Relaxed structures from a DFT study of the Si vacancy at the C core of the basal 90° Shockley partial in SiC (P63mc)

They can include metastable forms and reference structures, such as a clean host or a free molecule. Learned potentials proposed many of the starting structures, and made any amorphous part.

The defect in the dipole's cell (C448Si447, charge +2), relaxed in r2SCAN:
895
Lattice="19.5527 -20.1928 -1.5565 17.7566 20.1928 1.5522 0 0 12.3107" pbc="T T T"
Si 8.909 -2.724 -0.062
C 17.576 -17.964 -0.013
Si 19.361 -17.339 -0.008
C 19.451 -15.448 -0.01
Si 15.935 -14.793 -0.01
Si 21.235 -14.82 -0.011
C 15.968 -12.902 -0.011
C 21.281 -12.921 -0.014
Si 14.204 -12.272 -0.01
Si 19.508 -12.285 -0.012
Si 24.852 -12.317 -0.024
C 14.203 -10.397 -0.011
C 19.52 -10.395 -0.012
C 24.867 -10.408 -0.017
Si 12.43 -9.788 -0.01
Si 17.742 -9.764 -0.011
Si 23.084 -9.758 -0.014
Si 28.432 -9.769 -0.02
C 12.411 -7.909 -0.014
C 17.721 -7.871 -0.01
C 23.077 -7.848 -0.011
C 28.442 -7.841 -0.011
Si 8.885 -7.353 -0.025
Si 14.174 -7.279 -0.01
Si 19.491 -7.24 -0.011
Si 24.859 -7.201 -0.011
Si 30.234 -7.211 -0.019
C 8.889 -5.474 -0.042
C 14.129 -5.399 -0.009
C 19.437 -5.35 -0.01
C 24.831 -5.29 -0.006
C 30.261 -5.294 -0.022
Si 10.666 -4.888 -0.016
Si 5.409 -4.803 -0.015
Si 15.877 -4.745 -0.009
Si 21.204 -4.706 -0.012
Si 32.081 -4.692 -0.011
Si 26.62 -4.621 0.029
C 10.649 -3.002 -0.012
C 5.513 -2.888 -0.019
C 15.768 -2.853 -0.006
C 21.087 -2.811 -0.015
C 32.165 -2.786 -0.015
Si 3.792 -2.231 0.013
Si 13.984 -2.245 -0.012
Si 19.269 -2.197 -0.01
Si 24.644 -2.117 0.01
Si 30.375 -2.109 -0.029
C 13.763 -0.36 0.013
C 19.058 -0.312 -0.008
C 36.014 -0.303 -0.004
C 26.565 -2.687 0.09
C 4.109 -0.343 0.053
Si 5.993 0.264 0.127
Si 27.17 0.538 0.369
Si 25.08 0.536 1.401
C 8.965 2.078 1.428
C 20.227 -17.98 1.533
Si 22.027 -17.359 1.537
C 22.116 -15.466 1.528
C 16.803 -15.431 1.528
Si 18.578 -14.805 1.527
Si 23.912 -14.847 1.52
C 13.324 -12.878 1.529
C 18.621 -12.911 1.527
C 23.952 -12.942 1.518
Si 16.854 -12.279 1.527
Si 22.175 -12.293 1.524
C 11.548 -10.404 1.529
C 16.859 -10.395 1.527
C 22.19 -10.396 1.525
C 27.538 -10.421 1.518
Si 9.773 -9.805 1.529
Si 15.084 -9.774 1.528
Si 20.407 -9.761 1.527
Si 25.76 -9.759 1.522
C 9.763 -7.932 1.521
C 15.062 -7.889 1.527
C 20.392 -7.862 1.528
C 25.763 -7.838 1.527
Si 11.532 -7.324 1.53
Si 16.826 -7.255 1.528
Si 22.169 -7.226 1.527
Si 27.549 -7.193 1.532
C 6.24 -5.458 1.529
C 11.507 -5.45 1.534
C 16.772 -5.368 1.529
C 22.12 -5.332 1.528
C 27.558 -5.273 1.545
Si 8.008 -4.935 1.513
Si 13.249 -4.782 1.53
Si 18.529 -4.725 1.528
Si 23.894 -4.677 1.531
Si 29.385 -4.659 1.532
C 8.029 -3.076 1.462
C 2.898 -2.864 1.545
C 13.156 -2.887 1.534
C 18.411 -2.831 1.528
C 23.777 -2.783 1.533
C 29.456 -2.762 1.533
Si 11.393 -2.31 1.54
Si 16.61 -2.215 1.532
Si 21.941 -2.175 1.529
Si 33.117 -2.175 1.528
C 11.114 -0.423 1.542
C 1.362 -0.316 1.545
C 16.386 -0.329 1.547
C 21.695 -0.292 1.526
C 33.362 -0.281 1.501
Si 19.898 0.329 1.534
Si 35.16 0.337 1.525
Si 29.925 0.394 1.524
C 14.379 2.177 1.536
C 19.726 2.222 1.535
C 24.911 2.389 1.549
Si 10.776 2.77 1.495
Si 16.159 2.822 1.534
Si 21.472 2.866 1.536
Si 31.855 2.895 1.545
C 10.682 4.649 1.52
C 5.242 4.691 1.533
C 16.067 4.711 1.535
C 21.397 4.752 1.543
C 31.919 4.782 1.544
Si 7.053 5.279 1.495
Si 12.473 5.313 1.529
Si 17.84 5.356 1.538
Si 28.425 5.461 1.549
C 7.079 7.203 1.516
C 12.441 7.217 1.535
C 17.797 7.251 1.541
C 23.119 7.288 1.548
C 28.425 7.328 1.545
Si 10.652 7.842 1.529
Si 16.013 7.869 1.539
Si 21.342 7.889 1.544
C 10.656 9.759 1.536
C 16.006 9.763 1.542
C 21.329 9.77 1.544
C 26.643 9.785 1.543
Si 14.228 10.398 1.54
Si 19.557 10.398 1.544
Si 24.867 10.386 1.545
C 14.251 12.305 1.545
C 19.574 12.292 1.547
C 24.867 12.263 1.543
Si 16.039 12.928 1.547
Si 21.346 12.902 1.547
C 21.395 14.793 1.549
Si 6.346 -2.356 1.559
Si 27.662 -2.094 1.606
Si 3.167 0.306 1.561
Si 9.419 0.289 1.569
Si 14.564 0.285 1.557
C 3.345 2.194 1.552
C 30.081 2.289 1.559
Si 5.157 2.802 1.552
Si 26.662 2.993 1.601
C 26.664 4.851 1.574
Si 23.148 5.406 1.551
Si 26.651 7.918 1.551
C 16.097 14.823 1.551
Si 17.889 15.45 1.553
C 18.008 17.347 1.559
Si 16.255 17.994 1.555
C 28.156 -0.24 1.736
C 6.754 -0.526 1.791
C 8.243 -0.579 2.569
Si 8.807 -2.389 2.978
Si 24.685 -2.12 3.042
C 30.82 -0.25 3.015
C 24.413 -0.237 2.998
Si 22.558 0.361 3.044
Si 7.907 2.735 3
C 7.95 4.634 3.024
C 17.571 -17.964 3.066
Si 19.357 -17.339 3.069
C 19.449 -15.448 3.067
Si 15.946 -14.78 3.068
Si 21.233 -14.819 3.065
C 15.975 -12.895 3.067
C 21.28 -12.92 3.063
Si 14.207 -12.275 3.069
Si 19.507 -12.285 3.065
Si 24.851 -12.31 3.055
C 14.205 -10.4 3.068
C 19.519 -10.395 3.066
C 24.866 -10.403 3.061
Si 12.432 -9.792 3.068
Si 17.741 -9.765 3.067
Si 23.083 -9.756 3.064
Si 28.431 -9.768 3.061
C 12.416 -7.919 3.064
C 17.719 -7.872 3.067
C 23.077 -7.847 3.066
C 28.441 -7.839 3.072
Si 8.883 -7.353 3.065
Si 14.176 -7.282 3.065
Si 19.49 -7.241 3.067
Si 24.859 -7.202 3.066
Si 30.234 -7.211 3.074
C 8.88 -5.488 3.053
C 14.132 -5.401 3.064
C 19.435 -5.351 3.067
C 24.833 -5.293 3.067
C 30.263 -5.294 3.083
Si 5.397 -4.821 3.084
Si 10.622 -4.839 3.064
Si 15.878 -4.745 3.068
Si 21.202 -4.708 3.067
Si 32.087 -4.7 3.075
Si 26.623 -4.624 3.074
C 5.487 -2.937 3.096
C 10.57 -2.938 3.065
C 15.766 -2.851 3.07
C 21.081 -2.816 3.066
C 32.185 -2.804 3.079
C 26.574 -2.691 3.077
Si 13.98 -2.251 3.078
Si 3.774 -2.245 3.094
Si 19.266 -2.198 3.068
Si 30.413 -2.113 3.07
C 13.684 -0.367 3.117
C 3.971 -0.347 3.114
C 19.046 -0.314 3.064
C 36.007 -0.302 3.074
Si 0.506 0.323 3.091
Si 17.249 0.312 3.072
Si 32.562 0.361 3.053
C 6.055 2.132 3.072
C 11.658 2.118 3.07
C 17.07 2.205 3.071
C 22.356 2.248 3.077
C 32.708 2.256 3.077
C 27.526 2.379 3.148
Si 13.464 2.786 3.076
Si 18.829 2.845 3.071
Si 24.072 2.931 3.099
Si 34.479 2.872 3.077
Si 29.275 3 3.093
C 13.375 4.678 3.071
C 18.741 4.732 3.076
C 24.031 4.805 3.1
C 29.299 4.854 3.084
Si 9.758 5.277 3.059
Si 15.161 5.336 3.075
Si 20.502 5.375 3.08
Si 25.783 5.447 3.108
Si 31.068 5.438 3.083
C 9.757 7.197 3.069
C 15.121 7.237 3.078
C 20.463 7.265 3.082
C 25.77 7.317 3.093
Si 7.976 7.854 3.062
Si 13.333 7.858 3.076
Si 18.683 7.879 3.08
Si 23.994 7.906 3.088
Si 29.31 7.921 3.084
C 13.331 9.762 3.079
C 18.672 9.767 3.082
C 23.983 9.777 3.083
Si 11.552 10.413 3.077
Si 16.898 10.399 3.081
Si 22.208 10.389 3.084
C 11.568 12.336 3.082
C 16.919 12.298 3.085
C 22.212 12.272 3.086
Si 13.365 12.948 3.083
Si 18.698 12.919 3.087
Si 23.98 12.858 3.083
C 13.413 14.848 3.085
C 18.756 14.811 3.09
Si 20.537 15.43 3.092
Si 15.221 15.466 3.089
C 15.331 17.365 3.091
Si 18.912 17.981 3.096
Si 11.827 0.228 3.182
Si 5.748 0.251 3.166
Si 27.875 0.565 3.442
Si 8.311 0.221 4.386
C 8.049 -3.01 4.547
Si 29.969 0.541 4.472
C 8.784 2.075 4.507
C 20.222 -17.977 4.607
Si 22.017 -17.353 4.608
C 22.113 -15.462 4.603
C 16.802 -15.433 4.606
Si 18.578 -14.807 4.607
Si 23.908 -14.84 4.594
C 13.321 -12.886 4.608
C 18.621 -12.912 4.605
C 23.951 -12.938 4.594
Si 16.854 -12.279 4.607
Si 22.174 -12.292 4.601
C 11.549 -10.404 4.607
C 16.859 -10.395 4.607
C 22.19 -10.395 4.603
C 27.537 -10.42 4.598
Si 9.774 -9.808 4.608
Si 15.084 -9.773 4.606
Si 20.408 -9.759 4.604
Si 25.759 -9.757 4.601
C 9.765 -7.94 4.601
C 15.061 -7.887 4.605
C 20.393 -7.86 4.605
C 25.761 -7.836 4.606
Si 11.531 -7.324 4.598
Si 16.826 -7.255 4.605
Si 22.171 -7.223 4.605
Si 27.544 -7.183 4.611
C 6.253 -5.458 4.612
C 11.508 -5.456 4.59
C 16.772 -5.369 4.606
C 22.127 -5.326 4.605
C 27.536 -5.249 4.624
Si 8.015 -4.875 4.588
Si 13.253 -4.797 4.606
Si 18.529 -4.726 4.606
Si 23.906 -4.67 4.604
Si 29.339 -4.608 4.608
C 2.892 -2.861 4.634
C 13.179 -2.914 4.609
C 18.411 -2.832 4.606
C 23.811 -2.767 4.596
C 29.339 -2.634 4.605
Si 11.418 -2.364 4.636
Si 6.366 -2.299 4.633
Si 16.615 -2.217 4.609
Si 21.953 -2.173 4.598
Si 33.128 -2.175 4.61
C 1.36 -0.315 4.644
C 16.402 -0.33 4.608
C 21.697 -0.292 4.573
C 33.364 -0.283 4.607
Si 14.597 0.289 4.624
Si 19.899 0.329 4.592
Si 35.16 0.338 4.617
Si 25.12 0.387 4.597
C 3.359 2.191 4.636
C 14.398 2.18 4.607
C 19.723 2.222 4.608
C 24.958 2.287 4.631
C 30.139 2.392 4.622
Si 10.688 2.691 4.593
Si 5.183 2.794 4.631
Si 16.168 2.826 4.61
Si 21.466 2.867 4.612
Si 31.889 2.938 4.618
C 10.652 4.614 4.601
C 5.249 4.689 4.614
C 16.072 4.714 4.612
C 21.394 4.754 4.619
C 26.662 4.837 4.65
C 31.939 4.811 4.62
Si 7.053 5.298 4.588
Si 12.456 5.297 4.608
Si 17.844 5.358 4.615
Si 23.142 5.419 4.627
Si 28.425 5.45 4.632
C 7.078 7.216 4.601
C 12.434 7.211 4.612
C 17.799 7.253 4.619
C 23.115 7.296 4.626
C 28.425 7.321 4.625
Si 10.653 7.852 4.609
Si 16.015 7.871 4.617
Si 21.339 7.891 4.623
Si 26.651 7.917 4.63
C 10.656 9.765 4.615
C 16.007 9.765 4.619
C 21.326 9.77 4.623
C 26.643 9.783 4.622
Si 14.229 10.403 4.618
Si 19.555 10.397 4.622
Si 24.867 10.384 4.623
C 14.251 12.309 4.622
C 19.569 12.289 4.625
C 24.864 12.26 4.621
Si 16.039 12.929 4.624
Si 21.341 12.897 4.627
C 16.097 14.825 4.627
C 21.384 14.782 4.631
Si 17.89 15.452 4.63
C 18.01 17.351 4.636
Si 16.253 17.995 4.631
Si 27.381 -2.066 4.672
C 6.57 -0.399 4.71
Si 3.168 0.304 4.67
Si 26.668 2.974 4.675
C 11.007 -0.533 4.829
C 26.895 -0.233 4.798
C 9.466 -0.555 5.563
Si 8.982 -2.38 6.007
C 17.575 -17.965 6.143
Si 19.36 -17.339 6.147
C 19.451 -15.448 6.145
Si 15.936 -14.793 6.145
Si 21.235 -14.819 6.143
C 15.969 -12.903 6.145
C 21.281 -12.92 6.141
Si 14.205 -12.273 6.145
Si 19.508 -12.285 6.143
Si 24.851 -12.315 6.135
C 14.204 -10.398 6.145
C 19.52 -10.395 6.143
C 24.866 -10.406 6.14
Si 12.43 -9.789 6.146
Si 17.742 -9.764 6.144
Si 23.083 -9.757 6.142
Si 28.432 -9.768 6.138
C 12.412 -7.912 6.143
C 17.721 -7.871 6.144
C 23.077 -7.848 6.144
C 28.442 -7.84 6.145
Si 8.882 -7.347 6.137
Si 14.174 -7.281 6.146
Si 19.491 -7.24 6.144
Si 24.859 -7.201 6.145
Si 30.234 -7.211 6.137
C 8.889 -5.489 6.119
C 14.131 -5.402 6.147
C 19.438 -5.35 6.144
C 30.262 -5.294 6.134
Si 10.65 -4.886 6.146
Si 5.405 -4.806 6.15
Si 15.879 -4.748 6.146
Si 21.204 -4.707 6.143
Si 32.081 -4.692 6.144
C 15.776 -2.856 6.149
C 21.088 -2.811 6.139
C 32.165 -2.786 6.14
Si 19.272 -2.198 6.142
Si 30.375 -2.109 6.127
C 19.064 -0.312 6.14
C 24.235 -0.261 6.101
C 30.643 -0.217 6.079
Si 17.257 0.312 6.147
Si 22.492 0.351 6.125
Si 32.496 0.371 6.125
C 11.688 2.12 6.126
C 17.074 2.205 6.149
C 22.346 2.248 6.148
Si 7.941 2.732 6.093
Si 13.475 2.797 6.139
C 7.955 4.64 6.123
C 13.383 4.686 6.145
Si 9.759 5.284 6.137
Si 15.165 5.34 6.15
C 9.758 7.203 6.146
Si 7.977 7.856 6.146
C 24.831 -5.29 6.15
Si 26.62 -4.621 6.185
C 10.654 -3.054 6.152
C 5.494 -2.914 6.162
C 26.565 -2.687 6.245
Si 13.997 -2.253 6.153
Si 3.786 -2.234 6.179
Si 24.644 -2.117 6.165
C 13.788 -0.365 6.163
C 4.049 -0.339 6.236
C 36.013 -0.303 6.153
Si 11.996 0.229 6.21
Si 0.495 0.325 6.171
C 6.086 2.151 6.186
C 32.696 2.257 6.156
C 27.514 2.356 6.227
Si 18.832 2.843 6.15
Si 24.066 2.936 6.153
Si 29.267 2.948 6.176
Si 34.476 2.869 6.159
C 18.743 4.731 6.155
C 24.028 4.806 6.159
C 29.292 4.823 6.17
Si 20.503 5.375 6.159
Si 25.782 5.445 6.182
Si 31.061 5.427 6.161
C 15.124 7.239 6.154
C 20.464 7.265 6.161
C 25.769 7.315 6.17
Si 13.335 7.858 6.151
Si 18.684 7.879 6.159
Si 23.994 7.905 6.166
Si 29.31 7.922 6.162
C 13.333 9.761 6.155
C 18.672 9.767 6.161
C 23.983 9.776 6.163
Si 11.554 10.409 6.156
Si 16.897 10.399 6.16
Si 22.209 10.391 6.162
C 11.574 12.325 6.162
C 16.918 12.298 6.163
C 22.215 12.274 6.164
Si 13.368 12.945 6.164
Si 18.697 12.919 6.165
Si 23.986 12.864 6.163
C 13.419 14.845 6.168
C 18.753 14.811 6.17
Si 20.534 15.431 6.173
Si 15.224 15.465 6.168
C 15.338 17.364 6.171
Si 18.909 17.981 6.182
Si 5.907 0.265 6.287
Si 27.17 0.538 6.525
Si 9.421 0.232 7.417
Si 8.038 -4.845 7.638
C 8.093 -2.967 7.578
Si 25.079 0.536 7.557
C 8.965 2.097 7.569
C 20.224 -17.979 7.691
Si 22.022 -17.355 7.692
C 22.113 -15.465 7.685
C 16.803 -15.431 7.683
Si 18.578 -14.805 7.683
Si 23.908 -14.847 7.676
C 13.324 -12.879 7.685
C 18.621 -12.911 7.682
C 23.95 -12.943 7.676
Si 16.854 -12.279 7.682
Si 22.174 -12.293 7.68
C 11.548 -10.404 7.686
C 16.859 -10.396 7.682
C 22.19 -10.396 7.681
C 27.539 -10.423 7.676
Si 9.773 -9.804 7.686
Si 15.085 -9.774 7.684
Si 20.407 -9.761 7.682
Si 25.76 -9.76 7.679
C 9.765 -7.933 7.678
C 15.063 -7.89 7.683
C 20.392 -7.862 7.683
C 25.763 -7.839 7.683
Si 11.533 -7.322 7.688
Si 16.827 -7.256 7.683
Si 22.169 -7.227 7.683
Si 27.549 -7.193 7.688
C 11.511 -5.457 7.692
C 6.266 -5.432 7.685
C 16.775 -5.37 7.684
C 22.12 -5.332 7.684
C 27.558 -5.273 7.701
Si 13.249 -4.785 7.686
Si 18.531 -4.726 7.683
Si 23.894 -4.678 7.687
Si 29.385 -4.659 7.687
C 2.893 -2.865 7.709
C 13.173 -2.894 7.692
C 18.418 -2.833 7.683
C 23.777 -2.783 7.688
C 29.456 -2.762 7.688
Si 6.38 -2.335 7.699
Si 11.409 -2.308 7.68
Si 16.621 -2.217 7.688
Si 21.941 -2.175 7.684
Si 33.116 -2.174 7.684
C 11.169 -0.422 7.729
C 1.348 -0.315 7.715
C 16.418 -0.331 7.689
C 21.695 -0.292 7.681
C 33.361 -0.281 7.657
Si 3.143 0.312 7.728
Si 14.615 0.286 7.704
Si 19.898 0.329 7.688
Si 35.159 0.337 7.682
Si 29.926 0.394 7.679
C 3.333 2.198 7.704
C 14.395 2.178 7.682
C 19.726 2.221 7.69
C 30.082 2.289 7.714
C 24.911 2.388 7.705
Si 5.141 2.816 7.686
Si 10.765 2.764 7.655
Si 16.166 2.825 7.687
Si 21.472 2.866 7.691
Si 31.855 2.895 7.7
C 5.238 4.701 7.688
C 10.689 4.654 7.673
C 16.072 4.714 7.69
C 21.397 4.752 7.698
C 31.919 4.782 7.699
C 26.664 4.85 7.73
Si 7.05 5.289 7.666
Si 12.474 5.316 7.684
Si 17.843 5.358 7.693
Si 23.148 5.406 7.706
Si 28.425 5.46 7.705
C 7.078 7.209 7.685
C 12.443 7.221 7.69
C 17.799 7.253 7.697
C 23.119 7.287 7.705
C 28.425 7.327 7.7
Si 10.654 7.846 7.689
Si 16.014 7.871 7.695
Si 21.342 7.889 7.701
Si 26.651 7.918 7.707
C 10.656 9.762 7.695
C 16.007 9.764 7.698
C 21.329 9.771 7.702
C 26.643 9.783 7.701
Si 14.228 10.399 7.698
Si 19.557 10.398 7.7
Si 24.867 10.386 7.701
C 14.251 12.305 7.702
C 19.572 12.291 7.703
C 24.866 12.26 7.7
Si 16.039 12.928 7.703
Si 21.345 12.901 7.703
C 16.096 14.823 7.707
C 21.391 14.788 7.708
Si 17.889 15.45 7.71
C 18.007 17.348 7.717
Si 16.254 17.994 7.711
Si 27.662 -2.094 7.762
Si 26.662 2.993 7.757
C 6.738 -0.498 7.93
C 28.156 -0.24 7.891
C 8.238 -0.412 8.768
Si 8.847 -2.289 9.124
Si 7.892 2.66 9.092
C 17.571 -17.964 9.223
Si 19.357 -17.337 9.227
C 19.448 -15.447 9.223
Si 15.946 -14.78 9.223
Si 21.232 -14.818 9.222
C 15.975 -12.894 9.223
C 21.279 -12.92 9.219
Si 14.207 -12.275 9.225
Si 19.507 -12.285 9.221
Si 24.853 -12.319 9.212
C 14.206 -10.4 9.224
C 19.519 -10.395 9.222
C 24.868 -10.409 9.217
Si 12.433 -9.791 9.224
Si 17.741 -9.765 9.222
Si 23.084 -9.759 9.22
Si 28.432 -9.77 9.217
C 12.418 -7.918 9.221
C 17.72 -7.872 9.223
C 23.078 -7.849 9.221
C 28.442 -7.841 9.227
Si 8.883 -7.337 9.209
Si 14.177 -7.281 9.221
Si 19.49 -7.241 9.222
Si 24.86 -7.203 9.222
Si 30.234 -7.211 9.229
C 8.883 -5.462 9.191
C 14.135 -5.403 9.22
C 19.436 -5.352 9.223
C 24.833 -5.293 9.222
C 30.263 -5.294 9.239
Si 5.408 -4.807 9.228
Si 10.627 -4.819 9.209
Si 15.881 -4.746 9.223
Si 21.202 -4.709 9.223
Si 32.087 -4.7 9.23
Si 26.623 -4.624 9.229
C 5.509 -2.917 9.244
C 10.578 -2.929 9.21
C 15.778 -2.854 9.226
C 21.082 -2.816 9.222
C 32.184 -2.804 9.235
C 26.573 -2.691 9.232
Si 3.783 -2.246 9.247
Si 13.996 -2.245 9.232
Si 19.268 -2.199 9.224
Si 24.684 -2.121 9.197
Si 30.412 -2.113 9.226
C 13.775 -0.362 9.239
C 19.05 -0.315 9.221
C 36.003 -0.302 9.234
C 24.411 -0.237 9.154
C 30.82 -0.25 9.17
Si 17.256 0.311 9.23
Si 22.556 0.36 9.2
Si 32.562 0.361 9.208
C 6.017 2.147 9.2
C 11.691 2.108 9.2
C 17.073 2.204 9.227
C 22.355 2.248 9.233
C 32.708 2.256 9.233
Si 13.479 2.786 9.223
Si 18.83 2.844 9.227
Si 34.48 2.872 9.233
Si 29.275 3 9.249
C 7.956 4.584 9.195
C 13.383 4.677 9.223
C 18.742 4.732 9.232
C 29.299 4.854 9.239
Si 9.756 5.255 9.209
Si 15.165 5.337 9.23
Si 20.503 5.376 9.236
Si 31.068 5.438 9.238
C 9.754 7.183 9.225
C 15.122 7.237 9.233
C 20.463 7.266 9.238
C 25.769 7.317 9.249
Si 7.977 7.85 9.224
Si 13.333 7.854 9.232
Si 18.684 7.88 9.236
Si 23.994 7.906 9.244
Si 29.31 7.921 9.24
C 13.33 9.759 9.237
C 18.673 9.768 9.238
C 23.984 9.777 9.24
Si 11.552 10.412 9.235
Si 16.898 10.399 9.237
Si 22.212 10.395 9.24
C 11.568 12.335 9.239
C 16.919 12.298 9.241
C 22.221 12.282 9.241
Si 13.365 12.947 9.239
Si 18.698 12.919 9.242
Si 23.993 12.878 9.237
C 13.412 14.848 9.241
C 18.755 14.811 9.247
Si 20.535 15.43 9.248
Si 15.22 15.466 9.245
C 15.33 17.365 9.247
C 3.985 -0.346 9.286
Si 11.928 0.208 9.284
Si 0.499 0.325 9.254
Si 5.744 0.286 9.265
C 27.526 2.379 9.303
Si 24.072 2.931 9.255
C 24.03 4.804 9.256
Si 25.783 5.447 9.264
Si 18.908 17.98 9.258
Si 27.875 0.565 9.597
C 8.029 0.328 10.18
Si 29.969 0.541 10.628
C 8.608 1.719 10.609
C 9.765 -7.931 10.749
C 11.509 -5.443 10.743
Si 8.016 -4.883 10.713
C 8.07 -2.96 10.687
Si 11.406 -2.289 10.748
C 21.695 -0.293 10.731
Si 10.737 2.622 10.712
C 10.635 4.562 10.746
Si 7.058 5.267 10.742
C 20.225 -17.977 10.764
Si 22.022 -17.353 10.769
C 22.113 -15.464 10.759
C 16.801 -15.433 10.762
Si 18.578 -14.807 10.763
Si 23.908 -14.848 10.752
C 13.321 -12.885 10.764
C 18.62 -12.911 10.761
C 23.95 -12.944 10.75
Si 16.854 -12.279 10.762
Si 22.174 -12.294 10.756
C 11.548 -10.403 10.762
C 16.859 -10.395 10.762
C 22.191 -10.396 10.758
C 27.539 -10.426 10.751
Si 9.774 -9.804 10.76
Si 15.084 -9.772 10.762
Si 20.408 -9.76 10.76
Si 25.761 -9.761 10.756
C 15.062 -7.887 10.762
C 20.393 -7.86 10.761
C 25.762 -7.838 10.761
Si 11.532 -7.319 10.751
Si 16.826 -7.255 10.762
Si 22.171 -7.224 10.761
Si 27.544 -7.184 10.766
C 6.26 -5.445 10.761
C 16.773 -5.369 10.763
C 22.127 -5.327 10.761
C 27.536 -5.25 10.779
Si 13.257 -4.785 10.756
Si 18.53 -4.726 10.762
Si 23.905 -4.671 10.76
Si 29.339 -4.608 10.764
C 2.897 -2.86 10.785
C 13.171 -2.912 10.76
C 18.413 -2.833 10.764
C 23.811 -2.768 10.752
C 29.338 -2.634 10.76
Si 6.391 -2.264 10.753
Si 16.617 -2.217 10.766
Si 21.953 -2.173 10.755
Si 33.126 -2.175 10.766
Si 27.38 -2.066 10.828
C 11.189 -0.494 10.807
C 1.367 -0.315 10.802
C 6.818 -0.299 10.812
C 16.412 -0.331 10.772
C 33.361 -0.283 10.763
Si 3.176 0.308 10.831
Si 14.606 0.282 10.777
Si 19.896 0.328 10.751
Si 35.156 0.338 10.775
Si 25.12 0.387 10.753
C 3.355 2.192 10.792
C 14.401 2.177 10.763
C 19.721 2.221 10.766
C 24.958 2.287 10.786
C 30.139 2.392 10.777
Si 5.172 2.791 10.781
Si 16.169 2.824 10.766
Si 21.465 2.866 10.769
Si 31.889 2.938 10.774
Si 26.668 2.974 10.83
C 5.247 4.681 10.771
C 16.073 4.712 10.768
C 21.394 4.754 10.774
C 26.662 4.837 10.805
C 31.938 4.811 10.775
Si 12.456 5.274 10.758
Si 17.844 5.357 10.771
Si 23.141 5.419 10.782
Si 28.425 5.45 10.788
C 7.08 7.195 10.757
C 12.428 7.195 10.766
C 17.799 7.253 10.774
C 23.115 7.296 10.782
C 28.425 7.321 10.781
Si 10.649 7.839 10.763
Si 16.015 7.87 10.772
Si 21.34 7.893 10.778
Si 26.651 7.918 10.785
C 10.655 9.757 10.771
C 16.007 9.764 10.775
C 21.328 9.774 10.778
C 26.643 9.783 10.777
Si 14.229 10.401 10.774
Si 19.557 10.399 10.778
Si 24.869 10.389 10.777
C 14.251 12.308 10.778
C 19.574 12.292 10.78
C 24.868 12.267 10.775
Si 16.039 12.929 10.779
Si 21.346 12.902 10.78
C 16.096 14.825 10.783
C 21.393 14.79 10.785
Si 17.889 15.451 10.786
C 18.006 17.351 10.794
Si 16.251 17.995 10.789
C 26.895 -0.233 10.953
C 30.643 -0.217 12.235
Si 7.909 2.615 12.219
C 24.235 -0.261 12.257
Si 11.937 0.221 12.288
Si 0.497 0.326 12.325
Si 17.247 0.311 12.312
Si 22.492 0.351 12.281
Si 32.494 0.371 12.281
C 11.679 2.112 12.278
C 17.069 2.204 12.309
C 22.346 2.248 12.303
C 32.696 2.257 12.312
Si 13.476 2.789 12.29
Si 18.829 2.842 12.308
Si 24.066 2.936 12.308
Si 29.267 2.948 12.331
Si 34.475 2.869 12.315
C 7.965 4.564 12.256
C 13.379 4.677 12.3
C 18.741 4.73 12.311
C 24.028 4.806 12.314
C 29.292 4.823 12.325
Si 9.754 5.249 12.283
Si 15.163 5.337 12.304
Si 20.503 5.374 12.314
Si 25.782 5.445 12.337
Si 31.061 5.427 12.316
C 9.755 7.18 12.298
C 15.122 7.236 12.309
C 20.463 7.265 12.316
C 25.769 7.316 12.325
Si 7.978 7.848 12.295
Si 13.332 7.851 12.305
Si 18.684 7.879 12.314
Si 23.994 7.906 12.32
Si 29.309 7.923 12.317
C 13.332 9.756 12.309
C 18.672 9.768 12.316
C 23.984 9.778 12.317
Si 11.554 10.406 12.31
Si 16.898 10.399 12.315
Si 22.211 10.393 12.317
C 11.574 12.323 12.316
C 16.919 12.298 12.318
C 22.219 12.28 12.319
Si 13.368 12.945 12.318
Si 18.698 12.92 12.319
Si 23.99 12.867 12.314
C 13.418 14.844 12.323
C 18.756 14.812 12.324
Si 20.536 15.433 12.325
Si 15.223 15.465 12.323
C 15.336 17.363 12.327
Si 18.911 17.982 12.336
C 6.07 2.135 12.352
C 27.514 2.356 12.382
